Relaxed surfaces of Ni5SiBi (I4/mmm)

Miller indices refer to the conventional cell with roughly a = 3.6 Å, c = 27.6 Å. A slab's termination, or an adsorbate's site, needn't be the most stable one. Unless it was free, the lattice is the bulk crystal's, which may come from another functional.

A (001) slab (2 Bi, 10 Ni and 2 Si atoms), relaxed in RPBE:
14
Lattice="3.6778 0 0 0 3.6778 0 0 0 25.8711" pbc="T T F"
Bi 0 0 7.221
Ni 1.839 1.839 7.899
Ni 1.839 0 9.602
Ni 0 1.839 9.602
Si 0 0 11.218
Ni 1.839 1.839 11.271
Ni 1.839 0 12.936
Ni 0 1.839 12.936
Ni 1.839 1.839 14.6
Si 0 0 14.653
Ni 1.839 0 16.269
Ni 0 1.839 16.269
Ni 1.839 1.839 17.972
Bi 0 0 18.65

A (001) slab with O added as an adsorbate (4 Bi, 20 Ni, 1 O and 4 Si atoms), relaxed in RPBE with the first 20 atoms held:
29
Lattice="3.6778 3.6778 0 -3.6778 3.6778 0 0 0 25.8711" pbc="T T F"
Bi 0 0 5.971
Bi 0 3.678 5.971
Ni -1.839 1.839 6.649
Ni 1.839 1.839 6.649
Ni 0 1.839 8.352
Ni -1.839 3.678 8.352
Ni 1.839 3.678 8.352
Ni 0 5.517 8.352
Si 0 0 9.968
Ni -1.839 1.839 10.021
Ni 1.839 1.839 10.021
Si 0 3.678 9.968
Ni 0 1.839 11.686
Ni -1.839 3.678 11.686
Ni 1.839 3.678 11.686
Ni 0 5.517 11.686
Si 0 0 13.403
Ni -1.839 1.839 13.35
Ni 1.839 1.839 13.35
Si 0 3.678 13.403
Ni 0.016 1.839 15.021
Ni -1.841 3.699 14.993
Ni 1.837 3.657 14.993
Ni -0.011 5.517 14.968
Ni 1.8 5.517 16.551
Ni -1.815 5.517 16.739
Bi -0.04 0.063 17.601
Bi -0.04 3.615 17.601
O -1.533 1.839 18.378

A (001) slab with O added as an adsorbate (4 Bi, 20 Ni, 1 O and 4 Si atoms), relaxed in RPBE with the first 20 atoms held:
29
Lattice="3.6778 3.6778 0 -3.6778 3.6778 0 0 0 25.8711" pbc="T T F"
Bi 0 0 5.971
Bi 0 3.678 5.971
Ni -1.839 1.839 6.649
Ni 1.839 1.839 6.649
Ni 0 1.839 8.352
Ni -1.839 3.678 8.352
Ni 1.839 3.678 8.352
Ni 0 5.517 8.352
Si 0 0 9.968
Ni -1.839 1.839 10.021
Ni 1.839 1.839 10.021
Si 0 3.678 9.968
Ni 0 1.839 11.686
Ni -1.839 3.678 11.686
Ni 1.839 3.678 11.686
Ni 0 5.517 11.686
Si 0 0 13.403
Ni -1.839 1.839 13.35
Ni 1.839 1.839 13.35
Si 0 3.678 13.403
Ni -0.02 1.839 14.989
Ni -1.839 3.657 14.989
Ni 1.839 3.698 14.989
Ni 0.02 5.517 14.989
Ni 1.839 1.839 16.521
Ni -1.839 1.839 16.731
Bi 0 0 17.63
Bi 0 3.678 17.63
O 1.839 1.839 18.351

A (001) slab with OH added as an adsorbate (4 Bi, 1 H, 20 Ni, 1 O and 4 Si atoms), relaxed in RPBE with the first 20 atoms held:
30
Lattice="3.6778 3.6778 0 -3.6778 3.6778 0 0 0 25.8711" pbc="T T F"
Bi 0 0 5.971
Bi 0 3.678 5.971
Ni -1.839 1.839 6.649
Ni 1.839 1.839 6.649
Ni 0 1.839 8.352
Ni -1.839 3.678 8.352
Ni 1.839 3.678 8.352
Ni 0 5.517 8.352
Si 0 0 9.968
Ni -1.839 1.839 10.021
Ni 1.839 1.839 10.021
Si 0 3.678 9.968
Ni 0 1.839 11.686
Ni -1.839 3.678 11.686
Ni 1.839 3.678 11.686
Ni 0 5.517 11.686
Si 0 0 13.403
Ni -1.839 1.839 13.35
Ni 1.839 1.839 13.35
Si 0 3.678 13.403
Ni 0.01 1.84 15.017
Ni -1.839 3.69 15.017
Ni 1.839 3.668 15.017
Ni -0.01 5.518 15.017
Ni -1.839 1.866 16.718
Ni -1.839 5.509 16.778
Bi 0.021 3.688 17.348
Bi 3.657 3.688 17.348
O -1.839 5.152 18.786
H 1.839 2.261 19.36

A (001) slab with OH added as an adsorbate (4 Bi, 1 H, 20 Ni, 1 O and 4 Si atoms), relaxed in RPBE with the first 20 atoms held:
30
Lattice="3.6778 3.6778 0 -3.6778 3.6778 0 0 0 25.8711" pbc="T T F"
Bi 0 0 5.971
Bi 0 3.678 5.971
Ni -1.839 1.839 6.649
Ni 1.839 1.839 6.649
Ni 0 1.839 8.352
Ni -1.839 3.678 8.352
Ni 1.839 3.678 8.352
Ni 0 5.517 8.352
Si 0 0 9.968
Ni -1.839 1.839 10.021
Ni 1.839 1.839 10.021
Si 0 3.678 9.968
Ni 0 1.839 11.686
Ni -1.839 3.678 11.686
Ni 1.839 3.678 11.686
Ni 0 5.517 11.686
Si 0 0 13.403
Ni -1.839 1.839 13.35
Ni 1.839 1.839 13.35
Si 0 3.678 13.403
Ni 0 1.833 15.003
Ni -1.842 3.678 15.002
Ni 1.842 3.678 15.003
Ni 0 5.523 15.003
Ni -1.838 1.845 16.7
Ni -1.838 5.511 16.7
Bi 3.671 3.678 17.343
Bi -0.009 3.678 17.71
O -0.291 3.678 19.873
H 0.567 3.678 20.334
